Relaxed structures: Pm-3m ScPt3(111) on Pm-3m ScRh3(111)

1 cell of ScPt3(111) on 1 of ScRh3(111), with [01-1] along [10-1]; the film is strained by −2.1% and −2.1% in the plane and +1.7% along its normal. The learned potential PET-MAD placed the film on the substrate, for up to three pairs of terminations. DFT then relaxed up to 6 Å on each side of the interface, with the rest of the substrate held and the rest of the film rigid, and the same atoms of each slab alone.

The strained slab of Pm-3m ScPt3(111) alone (18 Pt and 6 Sc atoms), relaxed in r2SCAN+rVV10:
24
Lattice="5.5025 0 0 -2.7513 4.7653 0 0 0 25.6" pbc="T T F"
Sc 2.72 1.591 6.923
Pt -0.031 1.605 7.018
Pt -1.383 3.959 7.024
Pt 1.332 3.966 7.019
Pt 1.36 0.794 9.326
Pt 4.108 0.788 9.325
Sc -0.019 3.171 9.27
Pt 2.73 3.166 9.326
Pt 1.369 2.37 11.634
Pt 4.12 2.37 11.634
Pt -0.007 4.752 11.634
Sc 2.744 4.752 11.634
Pt -0.007 1.575 13.968
Sc 2.744 1.575 13.968
Pt -1.383 3.958 13.968
Pt 1.369 3.958 13.968
Pt 1.364 0.781 16.272
Pt 4.119 0.781 16.272
Sc -0.009 3.165 16.315
Pt 2.741 3.167 16.271
Pt -1.367 2.38 18.588
Pt 1.346 2.382 18.588
Pt -0.012 4.732 18.589
Sc 2.74 4.752 18.643
